Relaxed structures from a DFT study of these cases:
- (cyclopentadienyl)tris(dimethylamido)hafnium adsorbed on a full inhibitor layer of butyltrihydroxysilane (bound by Si(nBu)(OH)3 + NH2* → SiC4H11O3* + NH3; 3.4 per nm²) on amorphous Si3N4 with 4.3 NH2 and 4.3 NH per nm²
- the reaction [C4H10O3Si]H* + HfCp(NMe2)3 → [C4H10O3Si]Hf(C5H5)(NMe2)2* + HNMe2 (HfCp(NMe2)3 = (cyclopentadienyl)tris(dimethylamido)hafnium) at a full inhibitor layer of butyltrihydroxysilane (bound by Si(nBu)(OH)3 + NH2* → SiC4H11O3* + NH3; 3.4 per nm²) on amorphous Si3N4 with 4.3 NH2 and 4.3 NH per nm²
- the reaction N-H* + HfCp(NMe2)3 → N-Hf(C5H5)(NMe2)2* + HNMe2 (HfCp(NMe2)3 = (cyclopentadienyl)tris(dimethylamido)hafnium) at a full inhibitor layer of butyltrihydroxysilane (bound by Si(nBu)(OH)3 + NH2* → SiC4H11O3* + NH3; 3.4 per nm²) on amorphous Si3N4 with 4.3 NH2 and 4.3 NH per nm²
- (cyclopentadienyl)tris(dimethylamido)hafnium adsorbed on a full inhibitor layer of butyltrihydroxysilane (bound by Si(nBu)(OH)3 + NH2* → SiC4H11O3* + NH3; 3.4 per nm²), less one molecule per cell, on amorphous Si3N4 with 4.3 NH2 and 4.3 NH per nm²
- the reaction [C4H10O3Si]H* + HfCp(NMe2)3 → [C4H10O3Si]Hf(C5H5)(NMe2)2* + HNMe2 (HfCp(NMe2)3 = (cyclopentadienyl)tris(dimethylamido)hafnium) at a full inhibitor layer of butyltrihydroxysilane (bound by Si(nBu)(OH)3 + NH2* → SiC4H11O3* + NH3; 3.4 per nm²), less one molecule per cell, on amorphous Si3N4 with 4.3 NH2 and 4.3 NH per nm²
- the reaction N-H* + HfCp(NMe2)3 → N-Hf(C5H5)(NMe2)2* + HNMe2 (HfCp(NMe2)3 = (cyclopentadienyl)tris(dimethylamido)hafnium) at a full inhibitor layer of butyltrihydroxysilane (bound by Si(nBu)(OH)3 + NH2* → SiC4H11O3* + NH3; 3.4 per nm²), less one molecule per cell, on amorphous Si3N4 with 4.3 NH2 and 4.3 NH per nm²

They can include metastable forms and reference structures, such as a clean host or a free molecule. Learned potentials proposed many of the starting structures, and made any amorphous part.

A slab (C12H55N43O9Si34), relaxed in r2SCAN+rVV10 with the first 39 atoms held:
153
Lattice="10.7284 0 0 0.5929 10.8538 0 0 0 27.5" pbc="T T F"
H 2.188 4.547 6
H 5.754 2.33 6.18
H 10.494 4.261 6.169
H 3.997 7.335 6.398
H 6.981 8.052 6.417
H 3.483 2.948 6.589
H 6.258 10.457 6.727
H 5.228 4.859 6.786
Si 1.007 4.577 6.898
H 1.956 8.568 7.009
H 10.335 1.802 7.178
N 3.734 6.919 7.282
Si 5.192 1.868 7.478
N 3.711 2.662 7.536
N 8.811 6.255 7.483
H 2.967 10.382 7.474
N 5.474 0.144 7.553
H 8.732 0.884 7.605
H 11.187 8.916 7.608
N 0.959 6.191 7.706
Si 7.428 7.49 7.714
N 8.138 0.096 7.828
Si 4.791 5.75 7.882
Si 2.231 7.385 7.867
N 10.335 8.554 8.019
N 1.193 3.546 8.275
Si 10.277 6.88 8.401
N 3.258 10.443 8.433
Si 10.619 2.415 8.501
N 6.178 6.616 8.522
Si 6.697 0.455 8.707
N 6.376 2.136 8.839
Si 2.889 3.427 8.774
Si 9.291 9.658 8.783
Si 8.696 4.95 8.914
N 7.897 8.588 8.904
N 9.094 3.269 8.985
N 3.942 4.813 9.137
N 2.371 7.853 9.543
Si 2.264 0.795 9.617
N 0.544 1.139 9.558
Si 3.48 9.262 9.629
Si 7.492 3.03 9.848
N 9.8 5.965 9.787
N 7.276 4.745 9.894
N 3.089 2.257 9.991
N 4.977 8.64 9.994
Si 6.633 8.934 10.022
Si 6.416 6.198 10.212
N 7.101 10.539 10.338
N 9.644 10.525 10.309
Si 3.918 5.082 10.824
N 3.413 10.552 10.817
Si 10.52 0.275 10.89
Si 1.968 7.059 11.099
N 6.975 7.618 11.112
N 5.003 6.275 11.226
N 2.295 5.336 11.289
N 7.773 2.474 11.476
Si 10.031 5.755 11.451
Si 8.421 10.343 11.505
Si 3.654 2.443 11.622
N 4.635 3.788 11.615
Si 4.764 7.939 11.607
N 0.961 9.69 11.62
N 11.113 7.06 11.745
N 10.506 4.117 11.818
N 4.731 1.262 12.243
N 3.058 7.967 12.154
N 10.467 1.363 12.254
Si 9.411 2.774 12.287
N 8.962 8.856 12.338
Si 4.366 10.709 12.275
Si 1.424 4.235 12.362
Si 10.636 8.572 12.413
N 2.198 2.687 12.541
H 5.032 4.049 12.512
N 8.719 6.043 12.507
Si 7.908 7.522 12.528
Si 6.439 1.776 12.585
N 5.246 9.282 12.61
Si 2.153 9.355 12.823
N 7.37 0.374 12.889
H 8.463 5.27 13.116
Si 1.257 1.398 13.207
N 2.919 10.831 13.323
H 5.755 9.169 13.474
H 3.492 6.69 13.631
H 7.963 10.718 13.761
N 6.177 2.781 13.928
N 9.017 3.253 13.908
O 1.38 4.876 13.881
O 7.028 7.609 13.897
N 0.881 8.758 13.882
H 6.751 3.555 14.228
O 3.755 6.015 14.288
H 5.269 2.808 14.374
H 9.876 3.433 14.421
H 8.481 2.586 14.453
H 1.011 7.944 14.474
O 0.77 1.772 14.714
H 5.407 5.559 14.947
Si 2.541 5.157 15.003
O 6.311 5.473 15.305
H 9.05 5.717 15.259
Si 7.139 6.875 15.371
H 1.067 9.894 15.365
H 6.357 9.889 15.434
O 3.351 3.824 15.472
H 8.786 9.303 15.476
O 8.699 6.498 15.702
H 2.926 3.136 16.012
H 7.871 0.063 16.091
H 0.842 6.571 16.121
Si 0.833 1.125 16.214
O 1.354 10.362 16.181
H 2.976 7.902 16.269
C 8.327 9.851 16.31
C 1.786 6.097 16.419
C 6.83 9.557 16.368
H 10.519 3.943 16.622
H 5.394 7.963 16.607
C 6.483 8.082 16.611
H 9.264 1.714 16.707
H 2.984 0.945 16.824
O 2.274 1.589 16.889
C 2.736 7.139 17.021
C 10.215 1.881 17.229
H 1.506 5.382 17.199
H 6.383 10.169 17.161
H 3.688 6.658 17.278
C 10.381 3.368 17.548
H 10.105 9.787 17.543
H 6.804 7.769 17.61
C 9.056 9.499 17.6
H 8.313 3.94 17.686
H 9.022 8.424 17.791
H 9.68 6.041 17.976
H 1.215 8.29 17.996
H 3.312 9.646 18.039
H 0.573 3.508 18.126
H 10.136 1.314 18.164
C 9.205 3.955 18.323
C 2.173 7.829 18.255
H 8.602 10.009 18.455
C 9.47 5.373 18.813
C 3.119 8.888 18.802
H 1.962 7.077 19.024
H 4.078 8.452 19.092
H 8.987 3.302 19.175
H 8.61 5.775 19.351
H 10.328 5.397 19.49
H 2.703 9.394 19.674

A slab (C23H78HfN46O9Si34), relaxed in r2SCAN+rVV10 with the first 39 atoms held:
191
Lattice="10.7284 0 0 0.5929 10.8538 0 0 0 30" pbc="T T F"
H 2.188 4.547 6
H 5.754 2.33 6.18
H 10.494 4.261 6.169
H 3.997 7.335 6.398
H 6.981 8.052 6.418
H 3.483 2.948 6.589
H 6.258 10.457 6.727
H 5.228 4.859 6.786
Si 1.007 4.577 6.898
H 1.956 8.568 7.009
H 10.335 1.802 7.178
N 3.734 6.919 7.282
Si 5.192 1.868 7.478
N 3.711 2.662 7.536
N 8.811 6.255 7.483
H 2.967 10.382 7.474
N 5.474 0.144 7.553
H 8.732 0.884 7.606
H 11.187 8.916 7.608
N 0.959 6.191 7.706
Si 7.428 7.49 7.714
N 8.138 0.096 7.828
Si 4.791 5.75 7.882
Si 2.231 7.385 7.867
N 10.335 8.554 8.019
N 1.193 3.546 8.275
Si 10.277 6.88 8.401
N 3.258 10.443 8.433
Si 10.619 2.415 8.501
N 6.178 6.616 8.522
Si 6.697 0.455 8.707
N 6.376 2.136 8.839
Si 2.889 3.427 8.774
Si 9.291 9.658 8.783
Si 8.696 4.95 8.914
N 7.897 8.588 8.904
N 9.094 3.269 8.985
N 3.942 4.813 9.137
N 2.371 7.853 9.543
Si 2.257 0.792 9.621
N 0.537 1.138 9.566
Si 3.48 9.261 9.631
Si 7.494 3.031 9.841
N 9.806 5.963 9.776
N 7.273 4.744 9.887
N 3.083 2.255 9.991
N 4.977 8.642 10.006
Si 6.635 8.93 10.027
Si 6.417 6.197 10.214
N 7.102 10.536 10.342
N 9.644 10.516 10.319
Si 3.916 5.083 10.823
N 3.41 10.549 10.82
Si 10.518 0.275 10.906
Si 1.967 7.063 11.101
N 6.979 7.615 11.115
N 5.002 6.273 11.231
N 2.295 5.338 11.291
Si 10.037 5.748 11.432
N 7.778 2.47 11.465
Si 8.42 10.329 11.514
Si 3.65 2.441 11.62
N 4.635 3.783 11.601
Si 4.759 7.938 11.615
N 0.958 9.686 11.626
N 11.109 7.06 11.741
N 10.505 4.102 11.776
N 4.729 1.259 12.239
N 3.055 7.967 12.163
N 10.471 1.363 12.276
Si 9.414 2.775 12.274
Si 1.412 4.228 12.345
Si 4.364 10.706 12.28
Si 10.633 8.566 12.424
N 8.951 8.843 12.362
N 2.203 2.694 12.55
H 5.048 4.041 12.492
N 8.704 6.012 12.451
Si 7.906 7.493 12.536
Si 6.441 1.773 12.554
N 5.259 9.278 12.623
Si 2.147 9.361 12.834
N 7.374 0.379 12.89
H 8.543 5.275 13.128
Si 1.264 1.41 13.246
N 2.921 10.835 13.329
H 5.673 9.137 13.534
H 3.421 6.677 13.633
O 1.288 4.883 13.85
H 7.947 10.718 13.759
N 6.174 2.807 13.874
N 9.025 3.27 13.905
O 7.048 7.482 13.925
N 0.88 8.769 13.887
H 6.712 3.614 14.15
H 5.265 2.824 14.314
O 3.647 6.005 14.31
H 8.435 2.618 14.412
H 9.902 3.323 14.423
H 1.007 7.985 14.517
O 0.803 1.827 14.745
H 5.217 5.604 14.921
Si 2.393 5.19 15.008
H 8.799 5.103 15.085
O 6.101 5.395 15.289
Si 7.166 6.625 15.342
H 9.327 8.515 15.399
H 1.092 10.019 15.443
O 8.643 5.95 15.533
H 7.111 9.65 15.539
O 3.128 3.844 15.572
H 5.054 10.437 15.744
H 6.172 1.167 15.982
H 9.431 10.142 16.028
H 2.576 3.232 16.107
H 0.761 6.739 16.093
H 8.988 1.71 16.222
O 1.391 10.485 16.246
Si 0.686 1.264 16.297
C 9.065 9.137 16.262
C 1.635 6.155 16.398
C 7.556 9.199 16.433
H 3.814 1.749 16.516
H 2.848 7.95 16.551
C 6.877 7.851 16.691
H 5.807 2.688 16.796
H 10.08 3.964 16.817
H 5.792 7.986 16.783
H 3.628 10.473 16.786
C 4.703 10.646 16.762
C 5.779 1.604 16.904
C 9.769 1.813 16.987
N 4.386 1.191 17.142
H 1.229 5.421 17.107
H 3.658 6.512 17.106
C 2.687 7.023 17.116
O 1.893 1.882 17.165
H 7.71 3.781 17.345
H 7.342 9.883 17.26
H 10.842 8.792 17.429
C 9.772 8.618 17.502
H 5.19 9.967 17.454
C 9.775 3.227 17.573
H 7.201 7.424 17.645
H 9.608 7.549 17.636
H 6.433 1.321 17.727
H 9.488 1.105 17.775
H 3.393 4.578 17.861
C 8.434 3.658 18.158
H 8.938 5.747 18.332
H 10.542 3.268 18.354
H 9.41 9.13 18.401
C 2.337 7.347 18.567
H 1.595 8.147 18.6
H 8.054 2.852 18.799
C 3.474 4.147 18.844
H 2.047 10.321 18.796
H 5.696 0.086 18.932
H 5.582 3.423 18.865
Hf 2.898 1.734 19.046
C 8.533 4.948 18.956
H 1.855 6.475 19.014
H 4.014 8.651 19.04
H 11.077 10.682 19.099
H 7.56 5.273 19.331
C 4.632 3.52 19.368
H 4.299 6.927 19.372
C 3.552 7.727 19.398
C 1.352 10.73 19.539
H 1.436 4.399 19.706
C 2.451 4.045 19.812
H 9.198 4.825 19.815
N 1.123 1.228 19.921
C 5.881 10.67 19.901
N 3.892 0.168 20.025
H 6.035 9.586 20.033
H 9.862 1.736 20.387
H 3.278 7.891 20.441
H 1.371 10.039 20.397
H 5.912 0.311 20.668
C 4.33 3.046 20.663
C 0.144 1.773 20.825
C 2.982 3.357 20.935
H 0.357 2.814 21.066
H 4.998 2.5 21.312
C 4.082 10.661 21.375
H 2.436 0.016 21.552
H 4.265 9.594 21.568
H 0.098 1.208 21.77
H 2.447 3.093 21.836
H 4.072 0.363 22.133

A slab (C21H71HfN45O9Si34), relaxed in r2SCAN+rVV10 with the first 39 atoms held:
181
Lattice="10.7284 0 0 0.5929 10.8538 0 0 0 30" pbc="T T F"
H 2.188 4.547 6
H 5.754 2.33 6.18
H 10.494 4.261 6.169
H 3.997 7.335 6.398
H 6.981 8.052 6.418
H 3.483 2.948 6.589
H 6.258 10.457 6.727
H 5.228 4.859 6.786
Si 1.007 4.577 6.898
H 1.956 8.568 7.009
H 10.335 1.802 7.178
N 3.734 6.919 7.282
Si 5.192 1.868 7.478
N 3.711 2.662 7.536
N 8.811 6.255 7.483
H 2.967 10.382 7.474
N 5.474 0.144 7.553
H 8.732 0.884 7.606
H 11.187 8.916 7.608
N 0.959 6.191 7.706
Si 7.428 7.49 7.714
N 8.138 0.096 7.828
Si 4.791 5.75 7.882
Si 2.231 7.385 7.867
N 10.335 8.554 8.019
N 1.193 3.546 8.275
Si 10.277 6.88 8.401
N 3.258 10.443 8.433
Si 10.619 2.415 8.501
N 6.178 6.616 8.522
Si 6.697 0.455 8.707
N 6.376 2.136 8.839
Si 2.889 3.427 8.774
Si 9.291 9.658 8.783
Si 8.696 4.95 8.914
N 7.897 8.588 8.904
N 9.094 3.269 8.985
N 3.942 4.813 9.137
N 2.371 7.853 9.543
Si 2.26 0.794 9.62
N 0.54 1.14 9.568
Si 3.481 9.262 9.63
Si 7.493 3.03 9.847
N 9.801 5.965 9.78
N 7.273 4.743 9.889
N 3.095 2.253 9.986
N 4.975 8.638 10.008
Si 6.635 8.926 10.028
Si 6.419 6.198 10.214
N 7.1 10.534 10.341
N 9.643 10.521 10.316
Si 3.919 5.085 10.822
N 3.411 10.55 10.817
Si 10.516 0.277 10.908
Si 1.961 7.061 11.097
N 6.996 7.607 11.1
N 5.004 6.276 11.236
N 2.293 5.336 11.273
Si 10.028 5.752 11.441
N 7.77 2.475 11.477
Si 8.419 10.333 11.511
Si 3.654 2.44 11.618
N 4.632 3.789 11.615
Si 4.742 7.938 11.618
N 0.953 9.687 11.631
N 11.106 7.06 11.741
N 10.497 4.105 11.781
N 4.729 1.259 12.239
N 3.044 7.963 12.167
N 10.465 1.362 12.281
Si 9.408 2.776 12.285
Si 1.412 4.223 12.322
Si 4.363 10.706 12.276
Si 10.628 8.566 12.426
N 8.951 8.848 12.357
N 2.193 2.686 12.523
H 5.041 4.045 12.508
N 8.709 6.024 12.481
Si 7.903 7.503 12.53
Si 6.438 1.769 12.582
N 5.255 9.278 12.613
Si 2.14 9.359 12.838
N 7.377 0.376 12.893
Si 1.267 1.404 13.228
H 8.542 5.286 13.158
N 2.919 10.83 13.323
H 5.66 9.138 13.528
H 3.301 6.809 13.732
O 1.325 4.892 13.819
H 7.946 10.706 13.756
N 6.18 2.763 13.939
N 9.025 3.275 13.914
O 7.015 7.536 13.896
N 0.873 8.762 13.894
H 6.716 3.579 14.19
H 5.255 2.819 14.346
H 8.465 2.615 14.445
H 9.9 3.389 14.421
O 3.502 6.266 14.524
H 1.003 7.97 14.515
O 0.845 1.818 14.742
Si 2.399 5.145 15.016
H 5.129 5.683 14.956
H 8.707 5.248 15.246
O 3.331 3.828 15.298
O 6.032 5.476 15.268
Si 7.048 6.745 15.345
H 6.826 9.807 15.419
H 9.084 8.702 15.453
H 1.189 9.968 15.48
O 8.534 6.118 15.631
H 2.912 3.119 15.814
H 9.125 10.364 15.982
H 9.094 1.524 16.234
H 0.456 6.019 16.207
Si 0.776 1.219 16.274
C 7.241 9.398 16.349
C 8.765 9.37 16.261
O 1.528 10.451 16.258
C 1.436 5.634 16.516
C 6.606 8.024 16.611
H 5.512 8.112 16.607
H 9.955 3.87 16.692
C 9.863 1.721 16.993
H 1.215 4.685 17.023
O 1.998 1.871 17.126
H 6.947 10.101 17.139
H 5.487 2.02 17.215
H 7.62 3.454 17.219
H 2.051 7.614 17.154
H 4.275 4.387 17.327
C 9.729 3.159 17.495
C 2.056 6.588 17.542
H 10.511 9.024 17.502
H 4.225 10.324 17.473
H 6.867 7.653 17.607
C 9.425 8.939 17.564
H 3.111 6.344 17.727
H 9.629 1.03 17.811
H 9.179 7.904 17.805
C 8.342 3.461 18.044
C 5.15 2.511 18.118
H 8.564 5.61 18.141
C 4.503 3.768 18.179
H 10.483 3.35 18.269
H 9.087 9.566 18.395
H 3.839 8.956 18.512
C 4.303 9.951 18.5
H 10.954 6.707 18.649
H 8.04 2.645 18.712
H 5.37 9.816 18.74
C 8.256 4.785 18.788
Hf 2.879 1.956 18.923
C 1.284 6.526 18.857
H 7.236 4.979 19.129
H 1.339 5.499 19.242
C 5.304 2.031 19.445
N 3.649 10.849 19.431
C 4.222 4.047 19.532
H 1.704 8.535 19.547
H 0.434 0.904 19.588
H 5.765 1.097 19.732
H 8.912 4.784 19.664
H 3.721 4.93 19.898
C 1.779 7.505 19.906
H 10.178 2.249 20.193
H 2.829 7.319 20.15
C 4.722 2.977 20.318
C 0.372 1.675 20.361
N 1.552 2.531 20.353
H 1.205 7.427 20.832
C 3.815 10.411 20.801
H 3.408 9.405 20.954
H 4.879 10.375 21.091
H 0.27 1.155 21.326
H 0.581 4.165 21.269
H 4.646 2.887 21.392
C 1.456 3.512 21.407
H 2.34 4.144 21.444
H 2.71 0.237 21.484
H 1.34 3.028 22.389
